Relaxed structures from a DFT study of the aqueous cleavage of the Ge-N bond of Ge(OH)3-NHGe(OH)3 (a cluster model of the oxidised surface of a nitride of Ge) by HF; 3 further explicit waters

They can include metastable forms and fragments. Learned potentials proposed many of the starting structures.

The reactants' complex (1 F, 2 Ge, 14 H, 1 N and 9 O atoms, singlet), relaxed in B3LYP-D4 in a continuum of water:
27
pbc="F F F"
O 1.609 -2.071 -0.502
Ge 1.192 -1.412 1.061
O 1.283 -2.679 2.287
O 2.148 -0.097 1.717
N -0.665 -0.813 1.015
Ge -1.405 0.283 -0.437
O -0.047 1.11 -1.196
O -2.323 -0.795 -1.463
O -2.504 1.4 0.345
F 1.357 -0.521 -2.49
O -1.055 2.742 2.166
O 1.321 2.296 0.821
O -0.76 -1.756 -3.392
H 1.532 -1.433 -1.286
H 0.971 -3.541 1.965
H 1.894 0.807 1.38
H -0.833 -0.3 1.894
H 0.543 0.485 -1.747
H -1.772 -1.17 -2.216
H -2.033 1.927 1.054
H -1.256 -1.655 1.076
H -0.155 2.646 1.775
H -1.016 2.268 3.011
H 1.961 2.989 0.603
H 0.917 2 -0.032
H 0.088 -1.296 -3.143
H -0.992 -1.414 -4.268

The products' complex (1 F, 2 Ge, 14 H, 1 N and 9 O atoms, singlet), relaxed in B3LYP-D4 in a continuum of water:
27
pbc="F F F"
O -2.759 -0.734 2.578
Ge -1.495 -0.112 1.489
O -0.966 1.462 2.105
O -0.241 -1.368 1.676
N -1.967 0.033 -0.29
Ge 1.562 -0.665 -1.382
O 1.955 -0.331 0.311
O 0.168 0.248 -1.957
O 1.533 -2.394 -1.668
F 2.882 -0.095 -2.395
O -0.422 -3.44 -0.152
O 0.528 2.973 -1.613
O 1.335 2.228 0.85
H -3.614 -0.293 2.449
H -0.139 1.787 1.663
H 0.62 -1.052 1.311
H -2.481 -0.793 -0.609
H 1.814 0.632 0.538
H -0.629 0.158 -1.33
H 0.822 -2.843 -1.125
H -0.194 -4.284 0.266
H -0.425 -2.779 0.58
H 0.404 2.032 -1.88
H 1.111 2.627 -0.032
H 1.204 3.321 -2.214
H -2.563 0.85 -0.451
H 1.956 2.834 1.281

An intermediate (1 F, 2 Ge, 14 H, 1 N and 9 O atoms, singlet), relaxed in B3LYP-D4 in a continuum of water:
27
pbc="F F F"
O -2.636 -0.178 -2.659
Ge -0.925 -0.276 -2.195
O -0.077 0.803 -3.306
O -0.381 -1.942 -2.311
N -0.705 0.403 -0.425
Ge 0.946 1.49 0.096
O 0.127 1.849 1.663
O 0.624 2.545 -1.333
O 1.95 0.012 -0.104
F 2.42 2.501 0.579
O -1.074 -1.841 1.445
O 1.043 -2.578 -0.15
O -0.379 -0.182 3.465
H -3.172 -0.884 -2.26
H 0.271 1.574 -2.794
H 0.183 -2.229 -1.531
H -1.509 1.018 -0.245
H 0.65 2.495 2.166
H 1.308 3.229 -1.42
H 2.883 0.196 0.094
H -0.819 -0.392 0.237
H -0.866 -1.335 2.273
H -1.951 -2.231 1.574
H 1.484 -1.699 -0.096
H 0.305 -2.491 0.495
H -0.161 0.56 2.852
H 0.462 -0.415 3.888

An intermediate (1 F, 2 Ge, 14 H, 1 N and 9 O atoms, singlet), relaxed in B3LYP-D4 in a continuum of water:
27
pbc="F F F"
O -0.333 -2.562 2.302
Ge -0.833 -1.389 1.057
O -2.339 -1.974 0.281
O -1.336 0.141 1.846
N 0.408 -1.078 -0.211
Ge 1.944 -0.093 0.029
O 1.972 1.568 0.782
O 3.561 -0.78 -0.374
O 1.723 0.65 -1.705
F 2.036 -0.825 1.798
O -2.402 -0.294 -2.061
O -0.606 1.62 -1.88
O -0.617 2.45 0.529
H 0.606 -2.399 2.511
H -2.275 -2.895 -0.023
H -1.927 0.019 2.607
H -0.005 -0.977 -1.137
H 2.148 1.485 1.733
H 3.926 -1.233 0.402
H 0.364 1.217 -1.892
H 2.414 1.286 -1.942
H -2.491 -0.879 -1.277
H -3.288 0.071 -2.212
H -0.695 2.001 -0.919
H -1.28 0.867 -1.954
H -1.024 1.71 1.038
H 0.35 2.294 0.669
